Relaxed structures from a DFT study of Ni on Si's site in Si (Fd-3m)

They can include metastable forms and reference structures, such as a clean host or a free molecule. Learned potentials proposed many of the starting structures, and made any amorphous part.

A periodic cell (NiSi255, charge -2), relaxed in HSE06:
256
Lattice="-10.8781 10.8781 10.8781 10.8781 -10.8781 10.8781 10.8781 10.8781 -10.8781" pbc="T T T"
Si 12.231 9.519 -6.8
Si 9.506 12.243 -6.801
Si 10.879 5.438 -5.439
Si 8.15 8.15 -5.443
Si 10.869 10.881 -5.442
Si 9.521 4.079 -4.078
Si 14.953 4.091 -4.069
Si 6.791 6.782 -4.086
Si 12.236 6.8 -4.083
Si 9.509 9.515 -4.087
Si 6.775 12.242 -4.102
Si 8.127 10.878 -2.751
Si 5.445 2.717 -2.715
Si 10.886 2.734 -2.704
Si 16.312 2.728 -2.712
Si 8.161 5.44 -2.716
Si 13.604 5.464 -2.706
Si 5.434 8.15 -2.727
Si 10.879 8.162 -2.726
Si 5.43 13.612 -2.734
Si 4.081 1.356 -1.357
Si 20.387 1.363 -1.352
Si 1.358 4.077 -1.356
Si 6.8 4.079 -1.356
Si 4.075 6.786 -1.369
Si 9.518 6.808 -1.36
Si 6.791 9.515 -1.369
Si 12.227 9.521 -1.363
Si 4.077 12.243 -1.371
Si 9.475 12.237 -1.402
Si 6.795 14.958 -1.361
Si 9.541 1.364 -1.336
Si 14.952 1.368 -1.349
Si 12.239 4.108 -1.345
Si 10.818 10.884 -0.059
Si 5.447 0.003 0.004
Si 10.894 -0.001 0.016
Si 16.301 0 0.016
Si 21.747 -0.004 0.004
Si 2.719 2.715 0.002
Si 8.173 2.734 0.008
Si 13.598 2.74 0.009
Si 0.001 5.44 0.001
Si 5.438 5.438 0.002
Si 10.9 5.492 0.023
Si 2.72 8.154 -0.008
Si 8.151 8.162 0.002
Si 5.435 10.881 -0.008
Si 2.717 13.602 -0.008
Si 8.154 13.595 -0.006
Si 0 16.318 0.002
Si 5.437 16.316 0.001
Si 9.514 9.522 1.35
Si 4.085 -1.36 1.361
Si 1.353 1.359 1.361
Si 6.81 1.365 1.362
Si 12.245 1.37 1.368
Si 17.666 1.368 1.365
Si 4.078 4.076 1.361
Si 9.532 4.108 1.362
Si 14.951 4.114 1.366
Si 1.36 6.801 1.36
Si 6.795 6.8 1.359
Si 12.253 6.891 1.375
Si -1.358 9.521 1.358
Si 4.077 9.519 1.354
Si 1.36 12.237 1.354
Si 6.796 12.234 1.358
Si -1.357 14.955 1.359
Si 4.078 14.955 1.36
Si 1.359 17.679 1.361
Si 2.719 0 2.72
Si 8.169 0 2.72
Si 13.597 0 2.72
Si 19.025 0 2.72
Si -0.008 2.723 2.718
Si 5.446 2.724 2.721
Si 10.886 2.74 2.721
Si 16.308 2.74 2.718
Si 2.719 5.439 2.72
Si 8.172 5.465 2.727
Si 13.597 5.495 2.72
Si 0.001 8.162 2.72
Si 5.437 8.162 2.72
Si -2.719 10.878 2.72
Si 2.719 10.878 2.72
Si 8.157 10.878 2.72
Si 0.001 13.593 2.72
Si 5.437 13.593 2.72
Si 2.719 16.317 2.72
Si -0.008 19.032 2.721
Si 10.921 8.268 2.765
Si 4.078 -4.077 4.079
Si 6.81 -1.366 4.078
Si 12.245 -1.371 4.072
Si 17.666 -1.369 4.075
Si 4.085 1.359 4.078
Si 9.528 1.368 4.075
Si 14.949 1.37 4.072
Si 1.359 4.076 4.079
Si 6.808 4.092 4.076
Si 12.243 4.114 4.074
Si -1.357 6.8 4.081
Si 4.078 6.801 4.079
Si 9.542 6.846 4.066
Si -4.077 9.522 4.09
Si 1.36 9.519 4.085
Si 6.796 9.521 4.082
Si -1.358 12.234 4.082
Si 4.077 12.237 4.085
Si 9.514 12.234 4.09
Si 1.36 14.955 4.079
Si 6.795 14.955 4.081
Si -1.37 17.664 4.076
Si 5.438 -5.439 5.437
Si 2.719 -2.716 5.438
Si 8.173 -2.734 5.431
Si 13.598 -2.741 5.431
Si 5.447 -0.004 5.436
Si 10.894 0 5.423
Si 16.301 -0.001 5.423
Si -2.735 2.734 5.431
Si 2.719 2.715 5.438
Si 8.165 2.728 5.435
Si 13.596 2.74 5.431
Si 0 5.438 5.437
Si 5.436 5.44 5.439
Si 10.88 5.471 5.436
Si -2.714 8.162 5.438
Si 2.717 8.154 5.447
Si 8.153 8.161 5.446
Si 0.003 10.881 5.448
Si 5.435 10.874 5.448
Si -2.716 13.595 5.446
Si 2.72 13.602 5.447
Si 8.151 13.593 5.438
Si -5.381 10.884 5.498
Si 10.818 10.872 5.499
Si 6.8 -4.08 6.796
Si 12.239 -4.109 6.785
Si 4.081 -1.357 6.797
Si 9.541 -1.365 6.776
Si 14.952 -1.369 6.789
Si 1.357 1.356 6.797
Si 6.807 1.362 6.792
Si 12.242 1.368 6.789
Si -1.362 4.08 6.796
Si 4.08 4.077 6.796
Si 9.525 4.095 6.792
Si 14.955 4.108 6.785
Si -4.08 6.808 6.799
Si 1.363 6.786 6.809
Si 6.795 6.798 6.801
Si 12.25 6.846 6.775
Si -6.789 9.522 6.803
Si -1.353 9.515 6.808
Si 4.077 9.512 6.811
Si 9.475 9.519 6.842
Si -4.038 12.237 6.841
Si 1.361 12.243 6.811
Si 6.79 12.241 6.808
Si 13.604 -5.465 8.145
Si 10.886 -2.734 8.144
Si 8.19 -0.002 8.127
Si 13.597 0 8.148
Si 13.59 5.464 8.145
Si 10.879 -8.163 8.166
Si 8.161 -5.441 8.156
Si 5.445 -2.718 8.155
Si 2.719 -0.001 8.158
Si -0.007 2.717 8.154
Si 5.437 2.715 8.152
Si 10.882 2.728 8.151
Si -2.723 5.44 8.156
Si 2.712 5.413 8.173
Si 8.155 5.437 8.162
Si 0.003 8.15 8.166
Si 5.43 8.144 8.174
Si -5.441 8.162 8.166
Si 10.871 8.161 8.164
Si -8.159 10.878 8.16
Si -2.689 10.879 8.19
Si 2.719 10.878 8.17
Si 8.127 10.877 8.19
Si 6.791 -6.783 9.526
Si 9.521 -4.08 9.517
Si 4.065 -4.032 9.543
Si 6.84 -1.359 9.477
Si 12.239 -1.366 9.507
Si 4.089 1.356 9.515
Si 9.525 1.362 9.51
Si 1.372 4.032 9.543
Si 6.798 4.07 9.519
Si 12.241 4.092 9.509
Si -6.798 6.8 9.522
Si -1.353 6.782 9.526
Si 4.077 6.769 9.533
Si 9.516 6.798 9.522
Si -9.521 9.521 9.521
Si -4.071 9.515 9.526
Si 1.364 9.509 9.529
Si 6.775 9.513 9.542
Si 5.497 -0.007 10.82
Si 8.15 -8.15 10.883
Si 5.435 -5.407 10.881
Si 8.162 -2.718 10.872
Si 2.764 -2.61 10.923
Si 10.881 -0.004 10.87
Si 2.674 2.61 10.922
Si 8.164 2.715 10.88
Si 0.002 5.406 10.881
Si 5.416 5.386 10.901
Si -2.713 8.15 10.883
Si 2.718 8.138 10.887
Si 8.143 8.144 10.887
Si -8.159 8.162 10.88
Si 9.508 -6.787 12.242
Si 6.802 1.356 12.228
Si -4.07 6.786 12.242
Si 1.365 6.764 12.244
Si 6.784 6.769 12.24
Si -1.35 9.509 12.243
Si 4.071 9.507 12.246
Si 9.506 9.512 12.24
Si 6.773 -4.032 12.252
Si 4.062 -1.116 12.255
Si 1.376 1.116 12.253
Si -1.336 4.032 12.251
Si 4.063 3.987 12.253
Si 8.144 -5.414 13.591
Si 5.394 -2.61 13.553
Ni 2.718 -0.001 13.598
Si 0.044 2.609 13.552
Si 5.394 2.61 13.643
Si -2.706 5.413 13.591
Si 2.719 5.383 13.598
Si 8.144 5.413 13.605
Si 0.008 8.138 13.597
Si 5.43 8.138 13.599
Si -5.432 8.154 13.596
Si 4.063 -3.987 14.943
Si 1.375 -1.117 14.943
Si 4.062 1.115 14.941
Si 1.375 3.986 14.942
Si 6.774 4.032 14.944
Si 6.784 -6.77 14.956
Si -1.346 6.769 14.956
Si 4.073 6.764 14.952
Si 5.416 -5.387 16.295
Si 2.673 -2.611 16.275
Si 2.764 2.609 16.273
Si 0.022 5.386 16.295
Si 5.435 5.406 16.315
Si 1.349 1.356 17.681
Si 4.065 4.032 17.653
Si -1.36 4.07 17.677

A periodic cell (NiSi255, charge -2, net moment 2 μB), relaxed in HSE06:
256
Lattice="-10.8781 10.8781 10.8781 10.8781 -10.8781 10.8781 10.8781 10.8781 -10.8781" pbc="T T T"
Si 9.52 9.52 -9.519
Si 10.877 8.156 -8.157
Si 8.158 10.878 -8.158
Si 6.798 9.517 -6.798
Si 12.238 9.515 -6.797
Si 10.876 5.439 -5.436
Si 8.159 8.157 -5.436
Si 14.957 4.082 -4.077
Si 6.796 6.793 -4.081
Si 12.235 6.8 -4.074
Si 4.082 9.516 -4.076
Si 9.52 9.516 -4.075
Si 6.796 12.236 -4.083
Si 4.08 14.956 -4.076
Si 10.876 2.723 -2.719
Si 2.723 5.433 -2.725
Si 8.161 5.442 -2.716
Si 13.601 5.445 -2.713
Si 5.446 8.158 -2.714
Si 10.889 8.169 -2.707
Si 2.72 10.876 -2.717
Si 8.158 10.883 -2.723
Si 5.44 13.597 -2.719
Si 2.716 16.29 -2.692
Si 14.96 1.362 -1.363
Si 6.796 4.077 -1.365
Si 12.235 4.084 -1.359
Si 4.079 6.797 -1.362
Si 9.525 6.802 -1.356
Si 1.356 9.517 -1.358
Si 6.813 9.516 -1.353
Si 4.084 12.234 -1.356
Si 9.523 12.231 -1.36
Si 4.08 17.674 -1.358
Si 1.358 14.938 -1.34
Si 5.437 0.002 -0.003
Si 10.877 0.002 -0.002
Si 16.314 0 0.003
Si 2.722 2.722 -0.004
Si 8.159 2.723 -0.001
Si 13.6 2.724 -0.002
Si 5.446 5.444 0
Si 10.889 5.451 0.01
Si 2.721 8.159 0
Si 8.19 8.176 0.017
Si 5.449 10.877 0.003
Si 2.721 13.585 0.013
Si -0.004 16.312 0.006
Si 2.717 19.036 -0.001
Si 4.076 -1.358 1.359
Si 9.52 -1.361 1.361
Si 14.955 -1.361 1.362
Si 1.36 1.363 1.358
Si 6.798 1.36 1.358
Si 12.238 1.362 1.357
Si 17.676 1.362 1.36
Si 4.082 4.082 1.357
Si 9.52 4.084 1.358
Si 14.954 4.087 1.361
Si 1.356 6.801 1.359
Si 6.813 6.805 1.358
Si 12.243 6.823 1.366
Si 4.084 9.518 1.36
Si 9.573 9.532 1.373
Si 1.355 12.232 1.366
Si 6.814 12.235 1.363
Si 4.084 14.953 1.364
Si 1.36 17.675 1.361
Si 5.435 -2.717 2.72
Si 16.315 -2.723 2.722
Si 2.716 0 2.72
Si 8.158 0 2.72
Si 13.594 0 2.72
Si -0.001 2.722 2.718
Si 5.435 2.717 2.72
Si 10.88 2.723 2.719
Si 16.315 2.723 2.717
Si 2.72 5.442 2.718
Si 8.158 5.436 2.725
Si 13.598 5.451 2.723
Si -0.008 8.162 2.716
Si 5.449 8.162 2.719
Si 2.721 10.878 2.72
Si 8.186 10.878 2.72
Si -0.008 13.595 2.723
Si 5.449 13.595 2.72
Si 2.72 16.315 2.722
Si 10.915 8.174 2.769
Si 4.082 -4.082 4.082
Si 9.52 -4.084 4.082
Si 6.798 -1.36 4.081
Si 12.238 -1.362 4.083
Si -1.358 1.359 4.08
Si 4.076 1.358 4.081
Si 9.52 1.361 4.078
Si 14.954 1.361 4.077
Si -4.08 4.08 4.08
Si 1.36 4.082 4.079
Si 6.796 4.076 4.077
Si 12.239 4.085 4.079
Si -1.369 6.802 4.078
Si 4.084 6.803 4.076
Si 9.523 6.798 4.072
Si 1.355 9.525 4.073
Si 6.814 9.521 4.076
Si -1.375 12.235 4.077
Si 4.084 12.238 4.08
Si 1.356 14.956 4.08
Si -1.364 17.673 4.078
Si 2.722 -2.722 5.443
Si 8.159 -2.722 5.44
Si 13.6 -2.724 5.441
Si 0.002 -0.001 5.443
Si 5.437 -0.002 5.442
Si 10.877 -0.002 5.442
Si 16.314 0 5.436
Si -2.721 2.72 5.436
Si 2.718 2.72 5.441
Si 8.157 2.717 5.44
Si 13.596 2.721 5.44
Si -0.004 5.445 5.434
Si 5.44 5.439 5.438
Si 10.876 5.438 5.444
Si -2.733 8.167 5.431
Si 2.721 8.172 5.426
Si 8.168 8.157 5.441
Si 10.916 10.829 5.424
Si -0.008 10.882 5.436
Si 5.449 10.879 5.436
Si -2.737 13.596 5.437
Si 2.721 13.598 5.439
Si 13.586 8.11 5.488
Si 6.796 -4.077 6.805
Si 12.235 -4.084 6.798
Si 4.076 -1.358 6.807
Si 9.514 -1.358 6.803
Si 1.361 1.359 6.804
Si 6.798 1.36 6.8
Si 12.238 1.359 6.801
Si -1.36 4.08 6.796
Si 4.08 4.082 6.798
Si 9.518 4.076 6.8
Si -4.082 6.8 6.798
Si 1.358 6.819 6.779
Si 6.802 6.801 6.797
Si 12.24 6.762 6.835
Si -1.369 9.52 6.795
Si 4.084 9.522 6.795
Si 9.523 9.526 6.8
Si -4.102 12.223 6.782
Si 1.356 12.239 6.797
Si 6.813 12.24 6.793
Si -1.369 14.954 6.795
Si 2.716 5.466 8.132
Si -5.442 13.597 8.149
Si 8.161 -5.442 8.155
Si 5.436 -2.719 8.169
Si 10.876 -2.723 8.159
Si 2.72 0.003 8.171
Si 8.148 -0.006 8.166
Si -0.003 2.725 8.157
Si 5.436 2.716 8.16
Si 10.874 2.714 8.164
Si -2.721 5.441 8.157
Si 8.157 5.437 8.161
Si -5.442 8.163 8.158
Si -0.004 8.164 8.153
Si 5.44 8.16 8.159
Si 10.876 8.154 8.16
Si -2.73 10.884 8.152
Si 2.72 10.88 8.156
Si 8.158 10.873 8.162
Si 5.446 13.598 8.153
Si 9.52 -9.516 9.514
Si 6.796 -6.793 9.521
Si 12.235 -6.8 9.514
Si 4.064 -4.062 9.536
Si 9.509 -4.075 9.522
Si 1.365 -1.353 9.543
Si 6.776 -1.344 9.536
Si 4.082 1.366 9.53
Si 9.509 1.358 9.522
Si -4.076 4.077 9.52
Si 1.362 4.116 9.482
Si 6.797 4.078 9.52
Si -1.36 6.802 9.518
Si 4.08 6.8 9.516
Si 9.518 6.798 9.521
Si -4.08 9.518 9.518
Si 1.36 9.519 9.516
Si 6.796 9.521 9.522
Si -6.802 12.237 9.511
Si -1.364 12.237 9.515
Si 2.707 2.769 10.829
Si 8.159 -8.157 10.875
Si 5.436 -5.429 10.879
Si 10.876 -5.439 10.875
Si 2.751 -2.676 10.922
Si 8.141 -2.718 10.88
Si 0.037 0.049 10.893
Si 5.39 -0.026 10.918
Si 10.871 -0.003 10.881
Si -2.71 2.722 10.876
Si 8.145 2.711 10.887
Si -5.438 5.439 10.879
Si -0.003 5.441 10.873
Si 5.436 5.438 10.882
Si -2.721 8.162 10.878
Si 2.718 8.157 10.878
Si 8.157 8.158 10.881
Si -10.877 10.879 10.875
Si 9.514 -6.795 12.24
Si 9.503 -1.357 12.241
Si 1.458 1.391 12.206
Si 6.768 1.36 12.238
Si -1.355 4.08 12.246
Si 4.082 4.068 12.232
Si 9.509 4.076 12.24
Si -4.082 6.803 12.24
Si 1.361 6.794 12.239
Si 6.798 6.798 12.238
Si 6.776 -4.062 12.253
Si 3.964 -1.24 12.358
Si 0.037 2.705 13.549
Si 8.148 -5.432 13.592
Si 5.391 -2.68 13.572
Ni 2.537 0 13.598
Si 8.134 0 13.598
Si 5.39 2.68 13.624
Si -2.72 5.443 13.593
Si 2.72 5.427 13.595
Si 8.148 5.432 13.604
Si 0.002 8.155 13.598
Si 3.964 1.24 14.838
Si -1.305 1.347 14.944
Si 6.776 4.062 14.942
Si 4.082 -4.068 14.964
Si 1.459 -1.391 14.989
Si 6.768 -1.36 14.958
Si -4.065 4.073 14.96
Si 1.365 4.055 14.951
Si 4.076 6.791 14.956
Si 5.436 -5.438 16.313
Si 5.391 0.026 16.278
Si -2.688 2.703 16.3
Si 2.751 2.676 16.274
Si -5.432 5.434 16.318
Si 0.011 5.427 16.307
Si 5.436 5.429 16.317
Si 4.082 -1.366 17.666
Si 1.365 1.354 17.653
Si -1.353 4.076 17.674
Si 4.064 4.062 17.66
Si 2.72 -0.003 19.025
Si 0.011 2.709 19.025
Si 1.361 -1.359 20.392

A periodic cell (NiSi255, charge +1, net moment 1 μB), relaxed in DD-r2SCAN (8.5% exact exchange):
256
Lattice="-10.8755 10.8755 10.8755 10.8755 -10.8755 10.8755 10.8755 10.8755 -10.8755" pbc="T T T"
Si 9.519 9.519 -9.518
Si 10.881 8.163 -8.159
Si 8.159 10.877 -8.157
Si 9.525 6.807 -6.795
Si 6.8 9.519 -6.796
Si 5.44 5.444 -5.44
Si 10.878 5.44 -5.437
Si 8.158 8.159 -5.437
Si 5.444 10.875 -5.431
Si 5.439 16.31 -5.436
Si 9.519 4.08 -4.077
Si 14.954 4.088 -4.068
Si 6.798 6.801 -4.077
Si 12.236 6.799 -4.076
Si 4.077 9.518 -4.078
Si 9.518 9.518 -4.076
Si 6.807 12.236 -4.068
Si 4.079 14.952 -4.078
Si 16.311 2.722 -2.715
Si 8.154 5.436 -2.721
Si 13.589 5.451 -2.702
Si 5.435 8.157 -2.721
Si 10.872 8.153 -2.719
Si 2.718 10.875 -2.719
Si 8.169 10.871 -2.702
Si 5.441 13.593 -2.715
Si 14.954 1.358 -1.36
Si 6.795 4.077 -1.362
Si 12.234 4.074 -1.359
Si 4.078 6.791 -1.367
Si 9.513 6.795 -1.359
Si 1.36 9.515 -1.36
Si 6.792 9.516 -1.359
Si 12.232 9.514 -1.358
Si 4.077 12.235 -1.36
Si 2.716 2.718 -0.003
Si 8.151 2.714 -0.004
Si 13.594 2.716 0.001
Si 5.432 5.433 -0.004
Si 10.867 5.427 -0.006
Si 16.306 5.443 0.009
Si 8.145 8.149 -0.006
Si 2.717 8.152 -0.004
Si 0.003 10.875 0.001
Si 5.434 10.875 0.001
Si 2.72 13.599 -0.004
Si 8.161 13.588 0.009
Si 0.004 16.318 -0.004
Si 9.512 -1.359 1.357
Si 14.956 -1.358 1.358
Si 1.356 1.362 1.358
Si 6.793 1.356 1.358
Si 12.232 1.358 1.358
Si 17.675 1.359 1.357
Si 4.074 4.075 1.358
Si 9.51 4.071 1.359
Si 14.952 4.073 1.362
Si 1.359 6.794 1.357
Si 6.789 6.792 1.359
Si 12.223 6.781 1.36
Si -1.355 9.517 1.362
Si 4.076 9.513 1.358
Si 9.5 9.505 1.36
Si 1.361 12.237 1.358
Si 6.792 12.234 1.362
Si -1.352 14.959 1.359
Si 4.077 14.957 1.357
Si 1.362 17.676 1.358
Si 10.872 -2.716 2.719
Si 16.316 -2.714 2.719
Si 2.718 0 2.717
Si 8.153 -0.001 2.718
Si 13.594 0 2.721
Si -0.006 2.725 2.719
Si 5.431 2.713 2.716
Si 10.872 2.714 2.719
Si 16.316 2.716 2.719
Si 2.717 5.435 2.718
Si 8.14 5.422 2.713
Si 13.59 5.43 2.719
Si 10.834 8.116 2.705
Si 0.002 8.153 2.719
Si 5.432 8.154 2.719
Si -2.712 10.879 2.719
Si 2.718 10.875 2.721
Si 8.149 10.872 2.719
Si 0.004 13.597 2.719
Si 5.434 13.598 2.719
Si -2.704 16.329 2.713
Si 2.72 16.316 2.718
Si 12.218 9.499 3.98
Si 4.079 -4.077 4.079
Si 9.515 -4.077 4.08
Si 14.955 -4.071 4.079
Si 1.361 -1.357 4.08
Si 6.796 -1.36 4.079
Si 12.23 -1.358 4.081
Si -1.359 1.36 4.079
Si 4.075 1.357 4.08
Si 9.512 1.356 4.079
Si 14.958 1.358 4.081
Si -4.078 4.077 4.08
Si 1.358 4.077 4.079
Si 6.786 4.068 4.081
Si 12.233 4.071 4.079
Si -1.358 6.796 4.08
Si 4.075 6.794 4.079
Si 9.489 6.771 4.087
Si 14.947 6.79 4.079
Si -4.072 9.522 4.079
Si 1.36 9.511 4.081
Si 6.79 9.514 4.079
Si -1.353 12.236 4.079
Si 4.076 12.239 4.081
Si 9.509 12.229 4.079
Si -4.053 14.98 4.087
Si 1.362 14.957 4.079
Si 5.436 -5.433 5.443
Si 10.873 -5.434 5.44
Si 2.719 -2.718 5.439
Si 8.151 -2.718 5.443
Si 13.592 -2.716 5.438
Si 0.001 0.001 5.439
Si 5.436 -0.001 5.439
Si 10.868 0 5.444
Si -2.715 2.718 5.443
Si 2.717 2.717 5.439
Si 8.154 2.716 5.438
Si 13.595 2.716 5.438
Si 0.001 5.433 5.443
Si 5.434 5.436 5.438
Si 10.872 5.431 5.435
Si 2.719 8.149 5.444
Si -2.716 8.155 5.44
Si 8.15 8.154 5.435
Si 0.003 10.874 5.438
Si 5.434 10.877 5.438
Si -2.713 13.597 5.435
Si 2.718 13.602 5.444
Si 8.152 13.596 5.44
Si 6.793 -4.075 6.805
Si 12.233 -4.076 6.797
Si 4.076 -1.358 6.8
Si 9.505 -1.36 6.808
Si 1.36 1.358 6.8
Si 6.794 1.358 6.8
Si 12.234 1.358 6.797
Si -1.357 4.075 6.805
Si 4.076 4.076 6.8
Si 9.514 4.074 6.799
Si -4.079 6.797 6.795
Si 1.358 6.787 6.808
Si 6.792 6.795 6.799
Si 12.226 6.807 6.781
Si -1.358 9.515 6.797
Si 4.076 9.516 6.797
Si 9.525 9.508 6.781
Si -4.089 12.243 6.781
Si 1.361 12.235 6.797
Si 6.795 12.236 6.797
Si 13.59 -5.446 8.145
Si 13.597 5.446 8.145
Si -5.443 8.161 8.144
Si -2.728 10.872 8.145
Si 8.164 10.879 8.145
Si 8.154 -5.436 8.159
Si 5.43 -2.711 8.169
Si 10.871 -2.718 8.16
Si 2.718 0 8.162
Si 8.143 0.005 8.173
Si 0.007 2.711 8.169
Si 5.44 2.722 8.157
Si 10.877 2.719 8.155
Si -2.718 5.436 8.159
Si 2.723 5.424 8.173
Si 8.158 5.44 8.154
Si 0.001 8.153 8.16
Si 5.437 8.159 8.155
Si 10.878 8.159 8.152
Si 2.718 10.875 8.157
Si -5.441 13.592 8.152
Si 0 13.592 8.155
Si 6.795 -6.793 9.519
Si 12.233 -6.801 9.509
Si 4.076 -4.059 9.542
Si 9.511 -4.077 9.519
Si 6.777 -1.358 9.542
Si -1.34 1.358 9.542
Si 4.08 1.362 9.517
Si 9.52 1.36 9.517
Si -4.075 4.077 9.519
Si 1.36 4.059 9.542
Si 6.799 4.081 9.516
Si 12.234 4.085 9.508
Si -6.797 6.801 9.509
Si -1.358 6.793 9.519
Si 4.078 6.802 9.517
Si 9.517 6.798 9.513
Si -4.083 9.515 9.509
Si 1.358 9.517 9.516
Si 6.803 9.516 9.508
Si -6.8 12.233 9.512
Si -1.367 12.235 9.508
Si 10.876 -10.873 10.872
Si 8.156 -8.155 10.873
Si 10.873 -5.438 10.873
Si 2.696 -2.69 10.917
Si 8.151 -2.712 10.884
Si 0.028 -0.022 10.917
Si 5.409 0.022 10.917
Si 2.74 2.691 10.917
Si 8.167 2.726 10.87
Si -5.436 5.438 10.873
Si 0.006 5.433 10.884
Si 5.445 5.449 10.87
Si -8.155 8.158 10.872
Si -2.72 8.155 10.873
Si 2.718 8.16 10.876
Si 8.161 8.162 10.872
Si -5.439 10.873 10.872
Si -0.006 10.874 10.871
Si 5.442 10.877 10.871
Si 9.506 -6.788 12.233
Si 6.774 -4.056 12.235
Si 6.812 1.371 12.236
Si -1.338 4.056 12.235
Si 4.089 4.094 12.236
Si -4.07 6.788 12.233
Si 1.36 6.802 12.238
Si 6.802 6.805 12.234
Si -6.795 9.513 12.233
Si 3.994 -1.275 12.314
Si 1.443 1.276 12.314
Si 8.142 -5.424 13.6
Si 5.403 -2.685 13.619
Si 0.033 2.685 13.619
Si 5.478 2.76 13.581
Si -2.706 5.424 13.6
Si 2.722 5.445 13.594
Si -5.433 8.151 13.595
Ni 2.718 0 13.705
Si 4.094 1.376 14.855
Si -4.081 4.079 14.956
Si 1.365 4.085 14.954
Si 2.716 -2.701 16.28
Si 0.018 -0.002 16.28
Si 5.419 0.002 16.279
Si 2.72 2.701 16.28
Si 4.069 -1.351 17.652
Si 1.367 1.351 17.652
Si -1.36 4.078 17.671
Si 4.086 4.069 17.656
Si 2.718 0 19.025
Si 0.004 2.715 19.019
Si 1.361 -1.358 20.388
Si -1.356 1.361 20.384
